Relaxed structures: amorphous SiO2/HfO2 with an oxide layer of 50% Ba and 50% Ge

Each slab has the added oxide between SiO2 below and HfO2 above. Learned potentials melted, quenched and relaxed it. DFT then relaxed only its middle, for up to 12 steps.

A slab (Ba4Ge4Hf24O108Si24), relaxed in r2SCAN:
164
Lattice="10.5 0 0 0 10.5 0 0 0 29" pbc="T T F"
O 3.771 7.743 5.023
O 9.585 5.311 5.127
O 9.465 2.635 5.25
O 9.933 0.17 5.301
O 1.26 6.575 5.3
O 5.697 9.625 5.304
O 1.648 9.165 5.401
O 7.476 1.032 5.664
Si 2.315 7.725 5.719
O 9.752 8.157 5.68
O 6.062 6.858 5.794
Si 5.131 8.196 5.81
Si 10.224 6.617 5.865
Si 9.016 1.282 6.017
O 4.958 1.707 6
Si 0.182 9.459 6.017
Si 6.038 0.501 6.127
Si 9.757 3.975 6.055
O 5.662 4.224 6.369
O 0.708 3.971 6.772
Si 4.71 3.021 6.938
O 3.136 3.356 6.966
Si 5.891 5.716 6.968
O 8.655 4.036 7.243
O 2.402 7.455 7.329
O 9.818 6.382 7.436
O 4.741 8.423 7.381
O 9.345 1.273 7.638
O 0.458 9.829 7.593
O 6.136 0.165 7.686
Si 1.774 3.389 7.837
O 4.539 5.926 7.86
O 7.151 5.95 7.957
Si 8.667 5.42 8.077
Si 3.788 7.325 8.136
O 1.317 1.88 8.268
Si 0.189 0.711 8.427
O 5.104 2.772 8.483
Si 6.378 0.215 9.267
O 2.085 3.992 9.331
O 7.71 9.832 9.511
O 9.142 5.245 9.584
O 3.787 7.736 9.711
O 4.996 10.112 9.779
O 10.157 0.088 9.886
Si 5.558 3.034 9.998
O 9.594 7.882 10.129
O 6.5 1.654 10.158
O 6.343 4.417 10.315
Si 9.04 9.427 10.376
Si 9.281 6.387 10.711
Si 4.358 8.949 10.685
Si 2.582 3.302 10.752
O 2.12 1.749 10.894
O 4.199 3.196 10.874
O 3.073 9.693 11.335
O 7.804 6.459 11.407
O 10.327 5.715 11.718
O 5.499 8.557 11.743
Si 2.442 0.546 11.944
O 1.981 4.224 11.948
O 8.463 9.362 11.9
Ge 6.641 5.101 11.962
O 1.004 0.062 12.492
Si 0.653 4.744 12.729
Ba 7.663 1.366 12.811
O 6.908 3.696 12.859
Hf 7.091 7.992 12.871
O 5.952 6.276 13.064
O 3.333 1.147 13.162
O 10.373 3.417 13.286
O 0.925 5.795 13.955
O 8.624 7.101 13.985
Si 0.733 10.264 14.043
O 0.178 8.752 14.168
O 6.86 9.368 14.392
O 10.123 0.924 14.465
O 5.566 1.2 14.483
Ge 10.278 7.021 14.516
Si 9.979 2.615 14.711
Ge 3.57 0.662 14.869
O 8.451 2.747 15.039
O 1.96 10.392 15.057
Si 5.964 10.379 15.342
Ba 5.901 3.715 15.465
O 4.476 9.717 15.517
O 0.599 3.051 15.799
O 3.319 4.527 15.813
Ba 8.867 9.259 16.11
O 3.542 1.799 16.198
O 10.335 6.958 16.222
Ge 1.924 3.918 16.56
O 6.808 0.317 16.652
Ba 3.733 6.868 17.125
O 1.509 5.236 17.694
O 5.872 5.248 17.878
O 5.908 7.993 18.047
O 9.187 0.162 18.143
O 5.594 2.595 18.079
O 1.911 2.845 18.066
O 8.874 5.38 18.144
O 1.62 8.005 18.101
Hf 3.721 1.576 18.222
O 8.994 2.596 18.293
Hf 0.085 6.647 18.288
O 8.875 7.933 18.252
Hf 7.312 1.377 18.443
O 2.076 0.326 18.544
Hf 7.248 6.535 18.612
O 4.801 0.08 18.736
Hf 0.256 1.358 18.72
Hf 5.465 4.077 19.573
O 3.706 5.167 19.572
Hf 8.959 4.061 19.71
Hf 2.002 4.205 19.726
Hf 1.845 9.128 19.689
Hf 5.542 9.06 19.683
Hf 8.977 9.284 19.765
O 7.226 10.389 19.767
O 0.241 5.238 19.886
O 3.671 2.632 20.05
O 7.197 2.642 20.128
O 7.175 5.173 20.097
O 3.682 8.274 20.117
O 0.174 10.446 20.124
O 0.265 2.697 20.188
O 0.154 7.9 20.162
O 7.264 7.874 20.247
O 1.952 3.839 21.831
O 5.458 3.838 21.825
O 8.956 3.839 21.828
O 1.957 9.09 21.841
O 5.459 9.091 21.841
O 8.96 9.093 21.842
O 1.956 1.312 22.028
O 5.457 1.311 22.027
O 8.957 1.311 22.035
O 1.958 6.564 22.029
O 5.458 6.564 22.024
O 8.957 6.566 22.029
Hf 0.206 2.429 22.317
Hf 3.707 2.428 22.311
Hf 7.207 2.427 22.313
Hf 0.208 7.682 22.323
Hf 3.708 7.681 22.322
Hf 7.207 7.682 22.321
Hf 1.956 5.092 23.415
Hf 5.457 5.091 23.409
Hf 8.955 5.091 23.413
Hf 1.957 10.346 23.424
Hf 5.456 10.345 23.424
Hf 8.957 10.344 23.428
O 0.208 0.994 23.849
O 3.707 0.995 23.845
O 7.203 0.992 23.849
O 0.203 3.799 23.788
O 3.708 3.799 23.78
O 7.205 3.797 23.782
O 0.207 6.239 23.843
O 3.708 6.24 23.843
O 7.205 6.238 23.842
O 7.208 9.049 23.797
O 0.21 9.051 23.798
O 3.707 9.052 23.795

A slab (Ba4Ge4Hf24O108Si24), relaxed in r2SCAN:
164
Lattice="10.5 0 0 0 10.5 0 0 0 30" pbc="T T F"
O 0.125 0.099 5.492
O 0.422 7.996 5.549
O 2.744 9.601 5.699
O 8.546 9.056 5.795
O 8.246 1.367 5.916
Si 1.164 9.407 5.957
O 7.656 3.997 6.1
O 8.871 6.288 6.059
Si 9.131 0.048 6.198
Si 9.46 7.758 6.279
O 4.395 0.877 6.648
O 6.388 6.367 6.636
O 4.925 8.612 6.713
Si 7.702 5.45 6.835
Si 7.792 2.586 6.906
Si 3.871 9.848 6.883
O 3.899 6.18 7.356
Si 5.206 7.167 7.396
O 3.931 3.467 7.46
O 6.352 2.299 7.559
O 1.158 9.436 7.569
Si 4.771 2.083 7.692
O 9.299 10.493 7.828
O 9.624 7.905 7.915
O 8.867 2.793 8.117
Si 3.706 4.853 8.291
O 7.91 5.144 8.44
Si 10.282 9.322 8.375
O 3.472 9.816 8.471
O 2.251 5.004 8.99
O 5.641 7.363 8.961
O 4.45 1.598 9.205
Si 8.786 3.986 9.228
O 2.038 2.297 9.333
Si 3.072 0.662 9.549
O 4.79 4.729 9.526
O 10.359 4.243 9.678
Si 1.499 3.731 9.801
O 1.589 0.019 9.984
O 9.971 9.332 9.97
O 7.972 3.531 10.497
Si 5.713 7.617 10.553
O 6.955 8.672 10.807
O 3.767 0.229 10.976
O 7.202 0.868 10.962
Si 0.484 10.112 11.051
Ge 5.255 4.702 11.193
Ba 9.331 7.06 11.187
O 6.193 6.207 11.277
O 1.844 3.863 11.415
O 4.402 8.195 11.359
Si 7.302 2.421 11.465
O 10.302 0.966 11.7
O 5.903 3.176 11.755
Si 7.048 9.979 11.809
O 0.735 8.933 12.085
Si 4.208 9.691 12.05
O 4.021 4.8 12.433
O 5.675 10.056 12.64
Si 2.857 3.663 12.667
O 8.232 2.33 12.759
O 3.497 2.159 12.879
O 8.229 9.607 12.859
Si 9.719 1.74 13.01
O 3.253 9.97 13.375
O 0.129 2.951 13.509
O 9.501 6.63 13.555
Si 3.264 1.003 14.031
O 2.283 3.968 14.168
O 9.608 0.75 14.267
Ba 1.132 8.042 14.31
Si 8.521 10.076 14.435
O 1.847 1.364 14.699
O 7.575 4.703 14.738
Si 1.157 2.873 14.782
Ge 8.391 6.186 14.809
O 7.009 7.443 14.864
O 7.145 0.065 15.082
O 4.4 1.037 15.187
O 9.338 9.049 15.37
Ba 5.401 4.067 15.562
O 2.9 6.434 15.946
O 0.661 3.225 16.213
O 4.835 8.466 16.226
O 9.318 6.575 16.332
Si 6.283 7.619 16.288
Hf 5.726 0.234 16.416
Ge 3.243 7.839 16.845
O 1.978 9.054 16.797
O 6.266 6.182 17.014
O 6.299 1.979 17.054
O 7.089 8.842 17.123
Hf 9.224 8.373 17.26
Ba 1.039 5.272 17.46
O 10.069 10.054 18.316
O 5.1 10.376 18.449
O 0.184 7.568 18.493
O 2.986 7.593 18.607
O 2.63 3.553 18.74
O 5.457 4.058 18.671
O 8.036 3.974 18.785
O 7.666 0.437 18.937
O 2.334 0.577 18.896
O 8.158 7.468 18.897
Hf 1.432 9.152 18.916
Hf 6.753 2.342 18.959
O 5.572 7.448 19.017
Hf 6.672 5.694 19.052
Ge 1.761 2.179 19.345
Hf 6.642 9.13 19.297
O 0.063 2.224 19.78
O 0.02 5.461 20.091
Hf 4.09 0.313 20.25
Hf 9.294 0.267 20.163
O 5.219 2.061 20.254
Hf 4.079 3.994 20.258
Hf 9.609 7.266 20.326
Hf 9.296 3.946 20.359
Hf 4.082 7.329 20.361
O 5.348 5.606 20.598
O 0.113 9.124 20.569
O 8.134 2.155 20.74
O 2.871 5.649 20.749
O 2.754 9.119 20.652
O 2.754 2.146 20.835
O 8.051 5.658 20.771
O 5.283 9.249 20.762
O 8.066 9.181 20.789
O 3.957 0.393 22.419
O 9.209 0.394 22.431
O 3.957 3.9 22.424
O 9.208 3.897 22.432
O 3.956 7.393 22.421
O 9.209 7.391 22.431
O 1.43 0.393 22.617
O 6.681 0.394 22.621
O 1.427 3.897 22.611
O 6.682 3.895 22.621
O 1.426 7.39 22.617
O 6.681 7.394 22.624
Hf 2.546 2.146 22.899
Hf 7.799 2.144 22.912
Hf 2.547 5.644 22.904
Hf 7.799 5.646 22.915
Hf 2.545 9.142 22.901
Hf 7.797 9.144 22.913
Hf 5.207 0.393 24.006
Hf 10.464 0.392 24.012
Hf 5.211 3.894 24.009
Hf 10.465 3.893 24.013
Hf 5.206 7.394 24.01
Hf 10.462 7.391 24.015
O 1.111 2.146 24.428
O 3.914 2.145 24.373
O 6.355 2.144 24.433
O 9.168 2.144 24.386
O 1.111 5.639 24.435
O 6.354 5.642 24.437
O 9.166 5.65 24.392
O 3.913 5.653 24.382
O 1.112 9.141 24.434
O 3.913 9.145 24.374
O 6.355 9.145 24.437
O 9.17 9.146 24.384

A slab (Ba4Ge4Hf24O108Si24), relaxed in r2SCAN:
164
Lattice="10.5 0 0 0 10.5 0 0 0 29" pbc="T T F"
O 7.008 1.477 5.11
O 7.602 4.289 5.143
O 7.91 9.407 5.196
O 3.692 1.853 5.31
O 3.615 4.779 5.411
O 8.846 6.849 5.369
O 2.352 7.379 5.486
O 5.194 10.15 5.514
O 0.074 8.82 5.719
O 2.514 9.981 5.812
Si 6.789 10.482 5.755
Si 7.038 2.917 5.88
Si 9.007 8.393 5.921
Si 7.943 5.652 6.016
Si 3.836 0.393 6.064
Si 3.943 3.288 6.065
Si 2.973 6.073 6.233
Si 1.629 8.667 6.207
O 6.534 6.389 6.328
O 5.534 3.272 6.421
O 8.116 2.613 7.046
O 1.665 5.462 6.984
O 4.109 6.675 7.239
O 2.869 3.189 7.294
O 8.678 5.124 7.38
O 6.96 10.434 7.375
O 8.649 8.45 7.52
O 0.127 3.354 7.598
O 3.984 0.674 7.67
Si 5.672 6.67 7.659
Si 1.584 4.051 7.763
O 1.655 8.47 7.833
Si 9.042 3.619 7.894
Si 7.398 9.168 8.296
O 6.181 8.06 8.355
O 5.913 5.393 8.627
Si 3.692 0.528 9.213
O 1.848 4.194 9.365
Si 1.432 8.858 9.396
O 8.86 3.597 9.501
O 2.384 10.14 9.505
O 7.889 9.743 9.687
O 5.098 0.071 9.912
O 10.38 9 9.891
O 3.23 1.878 9.967
Si 5.744 5.275 10.239
O 2.149 7.81 10.403
O 4.248 4.759 10.512
Si 2.699 4.357 10.727
Si 9.011 9.262 10.764
O 6.778 4.214 10.913
O 5.952 6.742 10.871
Si 8.384 3.894 11.031
Si 5.499 0.173 11.493
O 1.881 5.499 11.469
Si 2.832 1.623 11.555
O 8.099 8.116 11.559
O 9.118 5.172 11.731
Si 1.71 7.045 11.745
O 9.26 10.479 11.768
O 6.812 0.968 11.949
O 8.743 2.617 11.939
O 2.735 3.218 11.917
Si 6.524 7.798 11.949
O 0.114 7.322 12.028
O 5.616 9.145 11.996
O 1.716 0.717 12.148
O 4.271 0.994 12.192
Si 8.359 1.125 12.507
Si 9.799 6.155 12.829
O 2.538 7.364 13.106
O 6.26 7.176 13.414
Ba 4.946 3.374 13.825
O 0.421 5.462 13.786
O 8.791 6.808 13.928
O 7.208 4.461 14.008
O 8.537 1.029 14.08
Ba 2.636 10.025 14.172
Ge 7.215 6.109 14.44
Ge 1.593 6.621 14.587
O 2.998 5.187 14.755
O 4.47 1.123 15.033
O 1.038 8.223 15.032
Ba 9.052 3.165 15.46
Ba 9.027 9.002 15.592
Ge 5.747 0.932 16.15
O 1.383 2.889 16.111
Ge 2.169 4.428 16.102
O 6.983 6.432 16.093
O 6.612 2.466 16.224
O 6.592 9.917 16.247
O 1.162 5.906 16.265
O 2.849 4.441 17.73
O 5.309 0.972 17.946
O 8.07 4.325 17.857
O 7.996 8.091 17.929
O 2.63 0.824 17.997
O 0.12 0.873 17.995
O 2.651 8.005 18.027
O 7.868 0.957 18.103
O 5.53 4.502 18.069
Hf 6.741 6.229 18.134
O 5.47 7.918 18.12
O 0.155 8.018 18.06
O 0.323 4.414 18.214
Hf 1.418 2.548 18.298
Hf 6.777 2.779 18.342
Hf 1.393 6.318 18.363
Hf 6.735 9.651 18.371
Hf 1.499 9.672 18.505
Hf 9.321 4.44 19.54
Hf 4.134 4.464 19.517
Hf 4.078 7.908 19.549
Hf 4.022 0.947 19.559
Hf 9.267 0.95 19.579
O 8.167 6.188 19.613
Hf 9.268 7.965 19.563
O 2.921 2.739 19.657
O 2.909 6.129 19.702
O 8.185 2.741 19.849
O 2.916 9.69 19.915
O 8.163 9.683 19.873
O 0.208 2.586 19.987
O 5.438 2.671 19.97
O 5.45 6.188 19.976
O 0.173 6.262 20.009
O 0.192 9.707 20.043
O 5.423 9.765 19.976
O 9.542 0.938 21.681
O 4.292 0.955 21.681
O 4.293 4.449 21.674
O 9.542 4.439 21.675
O 9.542 7.942 21.679
O 4.292 7.958 21.678
O 1.571 0.949 21.877
O 6.821 0.946 21.874
O 1.571 4.446 21.876
O 6.821 4.446 21.87
O 6.821 7.949 21.872
O 1.569 7.951 21.878
Hf 0.457 2.696 22.162
Hf 5.706 2.697 22.16
Hf 0.459 6.195 22.161
Hf 5.709 6.198 22.156
Hf 0.455 9.698 22.165
Hf 5.705 9.699 22.163
Hf 8.291 0.941 23.265
Hf 3.042 0.951 23.268
Hf 3.047 4.449 23.263
Hf 8.294 4.441 23.26
Hf 8.292 7.942 23.263
Hf 3.044 7.952 23.265
O 4.34 2.704 23.636
O 9.586 2.69 23.633
O 4.343 6.201 23.629
O 9.591 6.186 23.634
O 4.337 9.703 23.638
O 9.586 9.687 23.639
O 1.896 2.701 23.693
O 7.145 2.695 23.688
O 1.902 6.201 23.688
O 7.149 6.195 23.684
O 1.895 9.703 23.694
O 7.144 9.694 23.691

A slab (Ba4Ge4Hf24O108Si24), relaxed in r2SCAN:
164
Lattice="10.5 0 0 0 10.5 0 0 0 30" pbc="T T F"
O 0.666 5.363 5.469
O 9.705 2.914 5.551
O 2.442 7.147 5.838
O 4.953 0.424 5.909
O 10.183 0.298 5.978
O 7.594 1.298 5.989
O 0.193 8.203 6.075
O 2.316 9.972 6.075
Si 9.18 1.547 6.327
Si 10.303 4.247 6.284
O 4.221 5.457 6.317
Si 0.956 6.766 6.292
O 5.508 2.968 6.444
O 4.506 8.368 6.537
Si 0.749 9.684 6.541
Si 6.073 1.426 6.591
O 6.653 5.391 6.582
Si 3.874 9.891 6.612
O 9.153 5.271 6.743
Si 3.725 6.947 6.774
Si 5.353 4.503 6.961
O 0.578 3.699 7.605
Si 7.882 5.614 7.587
O 9.308 1.839 7.926
O 0.909 6.389 7.891
O 6.154 0.969 8.157
O 7.91 7.113 8.238
O 0.769 9.697 8.174
O 3.804 10.355 8.176
O 3.369 6.848 8.371
O 5.13 4.514 8.582
Si 10.492 2.656 8.701
O 7.689 4.542 8.809
Si 4.909 0.551 9.126
O 1.204 1.643 9.079
Si 2.011 6.292 9.077
Si 0.739 0.11 9.476
Si 6.325 4.784 9.663
O 4.377 1.932 9.825
O 2.285 4.846 9.8
Si 7.802 7.144 9.908
O 9.956 3.414 10.009
O 9.724 0.026 10.051
O 6.378 6.333 10.195
O 1.422 7.191 10.302
O 5.365 10.103 10.351
O 7.961 8.621 10.525
O 1.858 10.089 10.501
O 8.923 6.243 10.67
O 6.214 3.684 10.838
Si 4.936 2.712 11.122
Si 8.617 9.989 11.13
Si 2.49 4.503 11.379
O 7.396 0.474 11.473
Si 10.217 3.319 11.585
O 3.805 3.68 11.713
Si 1.452 7.038 11.922
Si 5.643 0.014 11.967
O 1.254 3.631 11.958
Si 2.375 9.881 11.997
O 9.901 1.833 12.094
O 2.559 5.875 12.245
O 5.391 1.678 12.273
Si 9.069 5.969 12.287
O 3.879 10.207 12.309
O 9.233 4.284 12.432
O 1.989 8.404 12.546
O 9.55 9.849 12.511
O 0.067 6.58 12.598
O 1.512 0.387 12.983
Si 10.402 0.621 13.114
O 7.896 6.386 13.232
O 6.12 9.808 13.363
Ba 7.578 2.025 13.768
Ba 5.81 7.461 14.275
O 10.053 1.167 14.564
Ba 3.396 0.37 15.09
O 3.353 8.285 15.281
O 3.431 3.206 15.474
O 6.275 3.795 15.54
Ba 1.028 3.722 15.779
O 0.818 9.128 15.832
Ge 2.041 7.839 16.241
O 5.252 6.193 16.448
O 1.276 6.299 16.424
Ge 4.811 3.137 16.486
Ge 6.746 5.209 16.547
O 8.098 6.31 16.498
Ge 10.322 10.413 16.507
O 8.598 0.163 16.595
O 1.021 1.212 16.741
O 5.176 1.449 16.797
O 5.015 4.05 18.008
O 7.437 4.388 18
O 2.798 7.646 17.985
O 10.203 4.825 18.317
O 10.043 7.44 18.327
O 10.329 10.041 18.326
O 3.05 2.228 18.386
O 2.801 5.04 18.394
Hf 4.494 6.225 18.375
O 3.062 10.283 18.428
Hf 8.2 0.62 18.532
Hf 8.464 6.178 18.539
O 6.448 9.887 18.476
Hf 1.186 6.255 18.645
Hf 4.828 0.983 18.821
Hf 1.376 1.066 18.802
O 6.48 6.753 18.767
O 9.715 2.001 18.91
O 6.832 1.95 19.036
Hf 6.37 3.774 19.746
Hf 3.094 3.633 19.87
Hf 10.136 3.647 19.95
O 4.546 7.664 19.885
Hf 6.439 8.53 19.932
Hf 10.051 8.763 19.929
Hf 2.975 8.91 19.887
O 8.324 7.649 20.112
O 1.323 7.686 20.13
O 1.354 2.534 20.195
O 4.754 2.46 20.227
O 8.282 4.729 20.307
O 4.761 5.042 20.285
O 8.421 10.197 20.315
O 1.222 5.018 20.39
O 4.75 10.144 20.413
O 1.279 10.239 20.395
O 3.024 3.794 22.029
O 6.523 3.798 22.028
O 10.021 3.796 22.034
O 3.024 9.045 22.026
O 6.523 9.047 22.019
O 10.03 9.047 22.015
O 3.028 1.073 22.225
O 6.525 1.075 22.22
O 10.027 1.077 22.212
O 3.027 6.321 22.219
O 6.527 6.325 22.217
O 10.029 6.322 22.218
Hf 1.277 5.206 22.512
Hf 4.777 5.208 22.508
Hf 8.276 5.21 22.513
Hf 1.276 10.459 22.504
Hf 4.777 10.46 22.51
Hf 8.276 10.462 22.498
Hf 3.027 2.545 23.614
Hf 6.527 2.546 23.612
Hf 10.026 2.541 23.614
Hf 3.028 7.792 23.609
Hf 6.528 7.797 23.605
Hf 10.03 7.799 23.602
O 1.273 1.396 24.033
O 4.779 1.396 24.04
O 8.279 1.398 24.03
O 1.276 3.838 23.988
O 4.774 3.839 23.983
O 8.27 3.842 23.99
O 1.279 6.648 24.034
O 4.778 6.646 24.032
O 8.278 6.653 24.032
O 1.271 9.091 23.979
O 4.78 9.088 23.982
O 8.278 9.093 23.969

A slab (Ba4Ge4Hf24O108Si24), relaxed in r2SCAN:
164
Lattice="10.5 0 0 0 10.5 0 0 0 30" pbc="T T F"
O 9.567 7.525 5.395
O 6.724 8.22 5.374
O 1.742 6.793 5.851
O 4.538 7.1 5.894
Si 8.147 7.855 6.163
Si 5.357 8.448 6.312
Si 0.199 6.823 6.373
O 7.968 3.675 6.543
O 10.166 5.298 6.623
Si 3.17 6.574 6.623
O 4.016 9.436 6.654
O 6.979 1.038 6.836
O 5.403 3.307 6.824
O 3.407 5.007 6.875
O 8.493 9.266 6.945
O 7.877 6.436 7.008
Si 6.842 2.643 7.171
Si 8.683 5.002 7.229
O 6.141 8.973 7.669
Si 7.304 10.127 7.657
Si 4.506 4.257 7.79
O 0.11 7.643 7.775
O 3.148 7.397 8.028
Si 3.329 9.028 8.102
O 1.824 9.548 8.352
O 5.345 5.358 8.704
O 6.963 2.756 8.781
O 3.683 3.305 8.801
O 8.854 4.557 8.802
Si 0.592 8.653 8.939
O 7.638 0.006 9.183
O 9.391 1.949 9.429
O 4.172 9.455 9.418
O 10.077 9.801 9.422
Si 8.353 3.2 9.546
Si 9.055 0.428 9.871
O 0.819 7.738 10.245
Si 5.178 5.792 10.289
Si 3.344 3.435 10.396
O 4.363 7.179 10.654
O 1.919 4.175 10.751
O 6.701 5.968 10.76
Si 4.432 8.813 10.882
O 3.334 1.927 11.021
O 4.468 4.489 10.987
O 8.234 3.391 11.119
O 9.196 6.418 11.36
O 9.076 0.388 11.481
Si 0.049 7.276 11.59
O 5.827 9.118 11.656
O 3.362 9.722 11.744
Si 7.718 6.14 11.995
Si 3.214 0.791 12.188
Si 1.466 4.73 12.223
O 1.161 6.338 12.319
O 10.114 8.587 12.461
O 6.524 2.341 12.665
Si 7.799 3.32 12.674
O 0.128 4 12.736
Si 9.249 9.934 12.762
O 1.747 0.82 12.889
O 7.299 7.364 12.914
O 7.614 4.893 13.007
Si 6.539 8.752 13.078
O 2.617 4.269 13.247
O 4.253 1.18 13.348
O 7.756 9.787 13.348
O 4.57 6.35 13.676
Si 5.526 2.052 13.922
O 8.723 2.792 13.919
O 10.008 0.163 13.989
Ge 3.912 4.821 14.237
Si 0.961 0.817 14.285
O 5.074 3.546 14.389
Ge 10.212 3.594 14.404
O 5.597 8.774 14.386
O 0.811 2.305 14.912
O 6.086 1.229 15.123
Ge 4.73 7.353 15.155
O 0.084 4.862 15.529
O 1.51 0.073 15.609
O 3.331 8.113 15.769
O 3.553 5.202 15.876
O 8.753 7.89 15.883
Ba 0.715 7.695 16.071
Ba 7.945 10.415 16.17
Ba 4.101 0.007 16.259
O 5.914 6.676 16.273
O 9.469 2.621 16.812
O 7.255 4.561 16.915
O 4.319 2.742 17.249
Hf 5.111 4.677 17.155
Hf 0.728 1.082 17.33
Hf 7.768 6.992 17.282
Hf 0.132 4.429 17.558
Ge 7.974 3.157 17.707
O 10.038 10.147 17.835
O 6.983 1.783 17.901
O 9.552 6.098 17.936
O 1.243 2.838 18.216
O 7.68 8.785 18.295
O 2.129 0.243 18.401
O 4.454 5.795 18.508
O 5.174 0.011 18.684
O 1.576 5.28 18.66
Hf 5.093 2.06 18.857
O 9.075 3.812 19.038
O 5.889 3.838 19.128
O 7.266 6.394 19.268
Hf 9.078 9.548 19.652
O 8.867 1.122 19.774
O 3.384 2.252 20.017
Hf 2.054 3.851 20.044
O 9.784 7.695 20.105
Hf 5.587 5.598 20.218
Hf 9.006 5.895 20.163
O 4.938 7.552 20.218
Hf 5.571 9.341 20.225
Ba 2.224 7.42 20.268
Hf 2.119 0.621 20.404
O 0.808 2.233 20.696
Hf 9.391 2.596 20.786
O 0.504 9.965 20.797
O 0.199 4.678 20.884
O 3.668 4.849 20.885
O 7.409 9.669 20.909
O 3.718 9.933 20.925
O 7.517 4.666 21.025
O 2.112 0.874 22.559
O 5.624 0.875 22.556
O 9.117 0.881 22.557
O 2.121 6.124 22.552
O 5.616 6.126 22.554
O 9.116 6.129 22.551
O 2.118 3.594 22.748
O 5.617 3.596 22.744
O 2.115 8.847 22.749
O 9.116 8.851 22.748
O 9.117 3.601 22.752
O 5.617 8.848 22.753
Hf 0.369 4.713 23.034
Hf 3.867 4.712 23.035
Hf 7.366 4.715 23.034
Hf 0.366 9.966 23.041
Hf 3.866 9.961 23.04
Hf 7.367 9.967 23.041
Hf 2.116 2.127 24.142
Hf 5.618 2.129 24.139
Hf 9.117 2.128 24.143
Hf 2.116 7.374 24.137
Hf 5.616 7.375 24.14
Hf 9.116 7.379 24.136
O 0.364 0.833 24.517
O 3.869 0.832 24.509
O 7.371 0.834 24.517
O 0.369 6.082 24.506
O 3.867 6.08 24.51
O 7.366 6.083 24.509
O 0.368 3.276 24.566
O 3.868 3.274 24.565
O 7.364 3.277 24.563
O 0.365 8.524 24.565
O 3.863 8.522 24.568
O 7.367 8.525 24.566

A slab (Ba4Ge4Hf24O108Si24), relaxed in r2SCAN:
164
Lattice="10.5 0 0 0 10.5 0 0 0 29" pbc="T T F"
O 8.241 4.316 5.008
O 5.349 4.508 5.141
O 0.232 5.026 5.127
O 10.277 2.437 5.53
O 2.716 5.594 5.541
O 0.695 7.567 5.598
Si 9.689 3.949 5.714
Si 6.854 4.629 5.823
O 0.072 10.287 5.776
Si 1.188 6.043 5.945
O 8.18 1.117 5.97
O 2.595 9.152 5.957
Si 3.985 4.705 6.066
O 5.634 1.477 6.19
Si 9.772 1.103 6.328
O 3.477 3.138 6.305
O 6.851 6.189 6.333
Si 0.996 9.025 6.264
O 5.046 8.304 6.769
Si 7.044 1.832 6.885
Si 4.295 1.884 7.002
O 6.988 3.467 6.974
Si 3.743 9.258 7.106
O 3.729 0.395 7.319
O 9.613 4.097 7.341
O 4.532 5.652 7.317
Si 5.669 6.847 7.272
O 0.929 5.877 7.556
O 0.747 9.041 7.875
O 9.845 1.242 7.979
O 8.363 8.803 7.982
O 7.288 1.22 8.381
O 4.702 2.615 8.387
Si 10.188 5.199 8.379
O 3.22 8.6 8.499
O 8.946 6.193 8.664
O 6.398 7.083 8.697
Si 8.049 7.567 8.832
Si 1.715 8.485 9.06
Si 8.724 1.298 9.179
O 3.017 4.514 9.49
Si 3.958 3.184 9.73
O 0.399 4.68 9.736
O 1.733 6.974 9.676
O 8.71 2.696 10.087
Si 1.795 5.403 10.109
O 9.062 0.164 10.294
O 1.587 9.441 10.34
O 3.113 2.024 10.498
O 8.045 7.627 10.491
O 5.038 3.778 10.805
Ba 5.109 6.708 10.953
O 8.004 5.074 11.165
Si 8.404 3.492 11.479
Si 8.556 6.555 11.576
O 2.034 5.551 11.718
O 10.145 6.698 11.847
Si 1.535 9.464 11.938
Si 9.153 10.45 11.905
Si 2.86 1.721 12.088
O 7.019 2.874 12.178
Si 5.473 3.342 12.335
O 2.617 0.115 12.404
O 9.743 3.781 12.387
O 7.902 9.595 12.401
O 0.029 9.73 12.353
Si 1.069 6.557 12.598
O 1.894 8.008 12.623
O 9.247 1.356 12.7
O 1.591 2.485 12.678
O 5.5 8.424 12.71
O 4.292 2.239 12.793
O 7.724 6.974 12.917
Si 7.022 8.479 13.209
O 5.396 4.672 13.273
Ge 10.4 2.494 13.427
O 0.816 5.972 14.055
O 9.121 3.259 14.803
O 3.238 5.059 14.79
O 7.206 8.73 14.776
O 0.563 1.752 15.006
Ge 4.996 5.204 14.997
Ba 4.175 8.828 15.206
O 5.539 6.746 15.28
Ba 8.257 5.597 15.408
Ba 3.475 2.326 15.545
Ge 1.754 5.667 15.533
O 8.707 0.559 15.941
O 9.704 7.635 15.936
Ge 9.539 2.056 16.008
O 5.542 3.863 16.008
O 5.142 0.43 16.062
Hf 8.525 9.144 16.244
O 1.192 4.22 16.343
O 1.734 7.16 16.468
O 9.799 2.486 17.723
Hf 0.423 7.459 17.739
O 7.153 8.886 17.68
O 7.039 2.233 17.775
O 9.632 5.672 17.848
Hf 5.752 0.556 17.928
O 4.458 5.706 17.945
O 6.985 5.725 17.887
O 9.788 9.197 17.918
O 4.486 2.25 17.954
O 4.588 9.104 17.963
Hf 5.903 3.933 18.171
Hf 0.492 4.189 18.307
Hf 5.788 7.393 18.368
O 1.824 8.423 18.733
O 1.444 5.923 18.829
O 2.225 0.57 19.097
O 2.22 3.64 19.151
O 7.312 0.343 19.339
Hf 8.468 2.075 19.396
Hf 3.264 5.56 19.502
Hf 8.388 5.76 19.506
Hf 8.585 9.236 19.504
Hf 3.238 9.356 19.491
Hf 3.318 2.045 19.58
O 7.374 3.896 19.624
O 7.162 7.449 19.804
O 4.717 0.479 19.919
O 4.656 3.975 19.942
O 4.382 7.386 19.947
O 9.753 7.408 19.887
O 9.692 0.458 20.025
O 9.867 3.944 19.964
O 3.421 2.192 21.617
O 8.671 2.186 21.617
O 3.42 5.687 21.617
O 8.67 5.69 21.617
O 3.419 9.186 21.616
O 8.669 9.188 21.618
O 0.701 2.187 21.813
O 5.949 2.187 21.815
O 0.699 5.683 21.814
O 5.949 5.689 21.812
O 0.696 9.186 21.813
O 5.95 9.188 21.814
Hf 4.837 0.437 22.098
Hf 10.085 0.437 22.099
Hf 4.835 3.938 22.1
Hf 10.085 3.935 22.1
Hf 4.835 7.439 22.099
Hf 10.084 7.434 22.099
Hf 2.173 2.187 23.203
Hf 7.423 2.187 23.204
Hf 2.172 5.684 23.203
Hf 7.421 5.688 23.202
Hf 2.171 9.185 23.2
Hf 7.423 9.187 23.204
O 1.028 0.437 23.626
O 3.469 0.439 23.568
O 6.277 0.437 23.629
O 8.72 0.44 23.575
O 1.026 3.935 23.63
O 3.469 3.94 23.575
O 6.276 3.939 23.627
O 8.717 3.938 23.572
O 1.028 7.435 23.623
O 3.47 7.437 23.574
O 6.278 7.44 23.626
O 8.72 7.437 23.575
